Relaxed structures from a DFT study of the hcp Ru(0001) / CsCl-type RuAl(110) junction

They can include metastable forms and reference structures, such as a clean host or a free molecule. Learned potentials proposed many of the starting structures, and made any amorphous part.

The stack (25 Al and 75 Ru atoms), relaxed in r2SCAN under constraints:
100
Lattice="5.2876 0 0 -1.5372 11.9439 0 0 0 33" pbc="T T F"
Ru -0.032 1.585 6.5
Ru 2.612 1.585 6.5
Ru 1.247 3.973 6.5
Ru 3.891 3.973 6.5
Ru -0.118 6.362 6.5
Ru 2.526 6.362 6.5
Ru 1.161 8.751 6.5
Ru 3.804 8.751 6.5
Ru -0.204 11.14 6.5
Ru 2.44 11.14 6.5
Ru 0.003 0.008 8.633
Ru 2.647 0.008 8.633
Ru 1.282 2.397 8.633
Ru 3.926 2.397 8.633
Ru -0.083 4.786 8.633
Ru 2.561 4.786 8.633
Ru 1.196 7.174 8.633
Ru 3.84 7.174 8.633
Ru -0.169 9.563 8.633
Ru 2.475 9.563 8.633
Ru -0.02 1.571 10.747
Ru 2.623 1.567 10.756
Ru 1.244 3.97 10.763
Ru 3.887 3.968 10.751
Ru -0.127 6.362 10.767
Ru 2.517 6.37 10.784
Ru 1.16 8.741 10.77
Ru 3.804 8.753 10.789
Ru -0.194 11.13 10.777
Ru 2.449 11.123 10.757
Ru 2.674 0.002 12.897
Ru 1.314 2.366 12.871
Ru 3.94 2.384 12.857
Ru -0.106 4.785 12.888
Ru 2.538 4.781 12.875
Ru 1.169 7.161 12.945
Ru 3.819 7.176 12.903
Ru -0.159 9.564 12.914
Ru -1.504 11.918 12.905
Ru 2.474 9.54 12.952
Ru 0.01 1.6 14.932
Ru 3.867 3.955 14.924
Ru 2.674 1.607 15.005
Ru 1.178 3.962 14.98
Ru -0.173 6.297 15.039
Ru 2.409 6.301 15.041
Ru 3.763 8.753 15.033
Ru 2.491 11.142 15.034
Ru -0.17 11.193 15.04
Ru 1.159 8.715 15.095
Ru 2.663 0.276 17.207
Ru 4.51 2.708 17.168
Ru 1.185 5.186 17.233
Ru 2.953 7.538 17.209
Ru -0.612 9.872 17.202
Al 0.034 0.308 17.269
Al 1.872 2.723 17.275
Al 3.81 5.152 17.284
Al 0.295 7.529 17.306
Al 2.037 9.878 17.3
Ru 0.996 1.527 19.328
Al 0.169 3.916 19.346
Ru 2.812 3.929 19.33
Ru 2.946 11.087 19.346
Al 3.636 1.533 19.357
Ru -0.634 6.317 19.354
Al 2.021 6.33 19.402
Ru 1.16 8.703 19.361
Al 3.804 8.704 19.407
Al 0.293 11.079 19.399
Al 0.106 0.338 21.461
Ru 2.752 0.345 21.469
Al 1.915 2.726 21.452
Ru 4.559 2.728 21.461
Ru 1.083 5.108 21.468
Al 3.728 5.116 21.459
Al 0.256 7.505 21.471
Ru 2.899 7.505 21.483
Ru -0.589 9.895 21.482
Al 2.054 9.896 21.47
Ru 1.015 1.534 23.562
Al 3.659 1.534 23.562
Al 0.179 3.922 23.562
Ru 2.823 3.922 23.562
Ru -0.657 6.311 23.562
Al 1.987 6.311 23.562
Ru 1.15 8.7 23.562
Al 3.794 8.7 23.562
Al 0.314 11.089 23.562
Ru 2.958 11.089 23.562
Al 0.111 0.339 25.667
Ru 2.755 0.339 25.667
Al 1.919 2.728 25.667
Ru 4.563 2.728 25.667
Ru 1.083 5.117 25.667
Al 3.727 5.117 25.667
Al 0.247 7.505 25.667
Ru 2.89 7.505 25.667
Ru -0.59 9.894 25.667
Al 2.054 9.894 25.667

The stack (25 Al and 75 Ru atoms), relaxed in r2SCAN under constraints:
100
Lattice="5.2876 0 0 -1.5372 11.9439 0 0 0 33" pbc="T T F"
Ru -0.032 1.585 6.5
Ru 2.612 1.585 6.5
Ru 1.247 3.973 6.5
Ru 3.891 3.973 6.5
Ru -0.118 6.362 6.5
Ru 2.526 6.362 6.5
Ru 1.161 8.751 6.5
Ru 3.804 8.751 6.5
Ru -0.204 11.14 6.5
Ru 2.44 11.14 6.5
Ru 0.003 0.008 8.633
Ru 2.647 0.008 8.633
Ru 1.282 2.397 8.633
Ru 3.926 2.397 8.633
Ru -0.083 4.786 8.633
Ru 2.561 4.786 8.633
Ru 1.196 7.174 8.633
Ru 3.84 7.174 8.633
Ru -0.169 9.563 8.633
Ru 2.475 9.563 8.633
Ru 1.152 8.741 10.748
Ru -0.034 1.577 10.759
Ru 2.609 1.583 10.781
Ru 1.252 3.967 10.763
Ru 3.895 3.962 10.767
Ru 2.528 6.35 10.755
Ru -0.117 6.356 10.779
Ru 3.801 8.748 10.77
Ru -0.214 11.147 10.76
Ru 2.431 11.131 10.763
Ru 2.631 0.006 12.902
Ru 5.258 0 12.914
Ru 1.292 2.376 12.924
Ru 3.927 2.388 12.906
Ru -0.069 4.767 12.895
Ru 2.59 4.767 12.918
Ru 1.198 7.154 12.916
Ru 3.837 7.167 12.894
Ru -0.194 9.56 12.901
Ru 2.454 9.555 12.867
Ru -0.037 1.575 15.014
Ru 1.279 3.962 14.983
Ru 3.931 3.955 15.049
Ru 2.542 6.319 15.028
Ru -0.109 6.363 15.002
Ru 1.144 8.738 14.956
Ru 3.758 8.763 15.011
Ru -0.239 11.162 14.978
Ru 2.609 1.595 15.072
Ru 2.396 11.113 15.051
Al 1.443 7.292 17.135
Al -0.203 9.609 17.097
Ru 2.371 0.039 17.246
Ru 3.942 2.453 17.233
Ru 0.3 4.909 17.223
Ru 4.105 7.26 17.18
Ru 2.404 9.603 17.192
Al 5.019 0.078 17.256
Al 1.293 2.478 17.282
Al 2.944 4.875 17.279
Ru 0.545 8.458 19.262
Ru 0.394 1.271 19.359
Al 3.027 1.321 19.43
Al -0.461 3.668 19.413
Ru 2.181 3.705 19.358
Ru 3.959 6.052 19.419
Al 3.189 8.457 19.417
Ru 2.354 10.866 19.402
Al 1.283 6.02 19.495
Al -0.273 10.885 19.486
Ru 2.151 0.104 21.528
Al 4.803 0.112 21.537
Al 1.291 2.484 21.496
Ru 3.934 2.486 21.504
Ru 0.424 4.864 21.529
Al 3.06 4.853 21.544
Al -0.37 7.27 21.506
Ru 2.268 7.261 21.494
Al 1.425 9.645 21.509
Ru -1.215 9.651 21.494
Ru 0.388 1.289 23.605
Al 3.032 1.289 23.605
Al -0.448 3.678 23.605
Ru 2.195 3.678 23.605
Al 1.359 6.067 23.605
Ru 4.003 6.067 23.605
Ru 0.523 8.455 23.605
Al 3.167 8.455 23.605
Al -0.313 10.844 23.605
Ru 2.331 10.844 23.605
Ru 2.128 0.095 25.711
Al 4.772 0.095 25.711
Al 1.292 2.483 25.711
Ru 3.935 2.483 25.711
Ru 0.455 4.872 25.711
Al 3.099 4.872 25.711
Al -0.381 7.261 25.711
Ru 2.263 7.261 25.711
Ru -1.217 9.65 25.711
Al 1.427 9.65 25.711

The stack (25 Al and 75 Ru atoms), relaxed in r2SCAN under constraints:
100
Lattice="5.2876 0 0 -1.5372 11.9439 0 0 0 33" pbc="T T F"
Ru -0.032 1.585 6.5
Ru 2.612 1.585 6.5
Ru 1.247 3.973 6.5
Ru 3.891 3.973 6.5
Ru -0.118 6.362 6.5
Ru 2.526 6.362 6.5
Ru 1.161 8.751 6.5
Ru 3.804 8.751 6.5
Ru -0.204 11.14 6.5
Ru 2.44 11.14 6.5
Ru 0.003 0.008 8.633
Ru 2.647 0.008 8.633
Ru 1.282 2.397 8.633
Ru 3.926 2.397 8.633
Ru -0.083 4.786 8.633
Ru 2.561 4.786 8.633
Ru 1.196 7.174 8.633
Ru 3.84 7.174 8.633
Ru -0.169 9.563 8.633
Ru 2.475 9.563 8.633
Ru 2.428 11.129 10.744
Ru -0.04 1.58 10.771
Ru 2.602 1.592 10.787
Ru 1.249 3.962 10.766
Ru 3.89 3.972 10.782
Ru -0.114 6.348 10.758
Ru 2.537 6.353 10.759
Ru 1.167 8.743 10.763
Ru 3.808 8.739 10.751
Ru -0.216 11.142 10.771
Ru 5.241 0.011 12.893
Ru 1.263 2.389 12.948
Ru 3.917 2.4 12.911
Ru -0.066 4.783 12.907
Ru 2.574 4.762 12.933
Ru 1.217 7.154 12.868
Ru 3.872 7.16 12.915
Ru -0.163 9.537 12.864
Ru 2.49 9.548 12.898
Ru 1.075 11.943 12.887
Ru 2.535 1.549 15.023
Ru 3.894 4.022 15.036
Ru -0.076 6.372 15.017
Ru 2.553 6.38 14.981
Ru 1.197 8.749 14.964
Ru 3.834 8.74 15.019
Ru 2.365 11.119 15.013
Ru -0.284 11.171 14.956
Ru -0.051 1.532 15.081
Ru 1.282 3.955 15.078
Ru 0.355 9.85 17.096
Ru 1.509 0.38 17.21
Ru 3.239 2.738 17.199
Ru -0.292 5.039 17.218
Ru 1.515 7.445 17.203
Al 2.99 9.8 17.169
Al 4.123 0.44 17.262
Al 0.59 2.729 17.308
Al 2.35 5.065 17.289
Al 4.168 7.401 17.252
Ru 1.613 10.977 19.208
Ru 4.987 1.474 19.34
Ru 3.297 6.257 19.335
Ru -0.232 8.653 19.312
Al 2.359 1.486 19.41
Ru 1.49 3.868 19.36
Al 4.129 3.863 19.413
Al 0.639 6.249 19.389
Al -1.024 11.056 19.378
Al 2.381 8.57 19.454
Ru 3.354 9.831 21.443
Ru 1.425 0.272 21.466
Al 4.06 0.267 21.452
Al 0.582 2.663 21.471
Ru 3.227 2.66 21.481
Ru -0.257 5.053 21.479
Al 2.388 5.055 21.467
Ru 1.507 7.434 21.489
Al 4.155 7.432 21.482
Al 0.715 9.837 21.454
Al 2.312 1.467 23.561
Ru 4.956 1.467 23.561
Ru 1.476 3.856 23.561
Al 4.12 3.856 23.561
Al 0.64 6.245 23.561
Ru 3.283 6.245 23.561
Ru -0.197 8.633 23.561
Al 2.447 8.633 23.561
Al -1.033 11.022 23.561
Ru 1.611 11.022 23.561
Ru 1.408 0.273 25.667
Al 4.052 0.273 25.667
Al 0.572 2.661 25.667
Ru 3.216 2.661 25.667
Ru -0.264 5.05 25.667
Al 2.38 5.05 25.667
Ru 1.543 7.439 25.667
Al 4.187 7.439 25.667
Al 0.707 9.828 25.667
Ru 3.351 9.828 25.667

One of the parted halves (50 Ru atoms), relaxed in r2SCAN with the first 20 atoms held:
50
Lattice="5.2876 0 0 -1.5372 11.9439 0 0 0 33" pbc="T T F"
Ru -0.032 1.585 6.5
Ru 2.612 1.585 6.5
Ru 1.247 3.973 6.5
Ru 3.891 3.973 6.5
Ru -0.118 6.362 6.5
Ru 2.526 6.362 6.5
Ru 1.161 8.751 6.5
Ru 3.804 8.751 6.5
Ru -0.204 11.14 6.5
Ru 2.44 11.14 6.5
Ru 0.003 0.008 8.633
Ru 2.647 0.008 8.633
Ru 1.282 2.397 8.633
Ru 3.926 2.397 8.633
Ru -0.083 4.786 8.633
Ru 2.561 4.786 8.633
Ru 1.196 7.174 8.633
Ru 3.84 7.174 8.633
Ru -0.169 9.563 8.633
Ru 2.475 9.563 8.633
Ru -0.034 1.58 10.766
Ru 2.61 1.58 10.766
Ru 1.245 3.969 10.766
Ru 3.888 3.969 10.766
Ru -0.12 6.358 10.766
Ru 2.524 6.358 10.766
Ru 1.159 8.747 10.766
Ru 3.802 8.746 10.765
Ru -0.206 11.135 10.766
Ru 2.438 11.136 10.766
Ru 0.002 0.005 12.915
Ru 2.646 0.005 12.916
Ru 1.281 2.394 12.915
Ru 3.925 2.393 12.915
Ru -0.084 4.782 12.915
Ru 2.56 4.782 12.915
Ru 1.194 7.171 12.915
Ru 3.838 7.171 12.915
Ru -0.171 9.559 12.915
Ru 2.474 9.56 12.915
Ru -0.036 1.567 14.969
Ru 2.608 1.568 14.969
Ru 1.242 3.957 14.969
Ru 3.887 3.956 14.969
Ru -0.123 6.346 14.969
Ru 2.522 6.344 14.969
Ru 1.156 8.735 14.969
Ru 3.801 8.734 14.969
Ru -0.209 11.122 14.968
Ru 2.436 11.123 14.969

One of the parted halves (25 Al and 25 Ru atoms), relaxed in r2SCAN with the first 20 atoms held:
50
Lattice="5.2876 0 0 -1.5372 11.9439 0 0 0 33" pbc="T T F"
Ru 1.015 1.534 23.562
Al 3.659 1.534 23.562
Al 0.179 3.922 23.562
Ru 2.823 3.922 23.562
Ru -0.657 6.311 23.562
Al 1.987 6.311 23.562
Ru 1.15 8.7 23.562
Al 3.794 8.7 23.562
Al 0.314 11.089 23.562
Ru 2.958 11.089 23.562
Al 0.111 0.339 25.667
Ru 2.755 0.339 25.667
Al 1.919 2.728 25.667
Ru 4.563 2.728 25.667
Ru 1.083 5.117 25.667
Al 3.727 5.117 25.667
Al 0.247 7.505 25.667
Ru 2.89 7.505 25.667
Ru -0.59 9.894 25.667
Al 2.054 9.894 25.667
Al 0.113 0.339 17.306
Ru 2.757 0.34 17.279
Al 1.918 2.728 17.307
Ru 4.562 2.727 17.279
Ru 1.084 5.117 17.278
Al 3.728 5.116 17.306
Al 0.245 7.505 17.307
Ru 2.889 7.505 17.279
Ru -0.591 9.893 17.278
Al 2.053 9.894 17.306
Ru 1.015 1.534 19.387
Al 3.659 1.533 19.364
Al 0.179 3.922 19.364
Ru 2.823 3.922 19.386
Ru -0.657 6.311 19.387
Al 1.986 6.311 19.364
Ru 1.151 8.7 19.387
Al 3.794 8.7 19.364
Al 0.314 11.088 19.363
Ru 2.958 11.089 19.387
Al 0.111 0.339 21.475
Ru 2.755 0.339 21.466
Al 1.919 2.728 21.475
Ru 4.563 2.728 21.466
Ru 1.083 5.117 21.466
Al 3.727 5.116 21.474
Al 0.247 7.505 21.474
Ru 2.891 7.505 21.466
Ru -0.589 9.894 21.466
Al 2.054 9.894 21.474
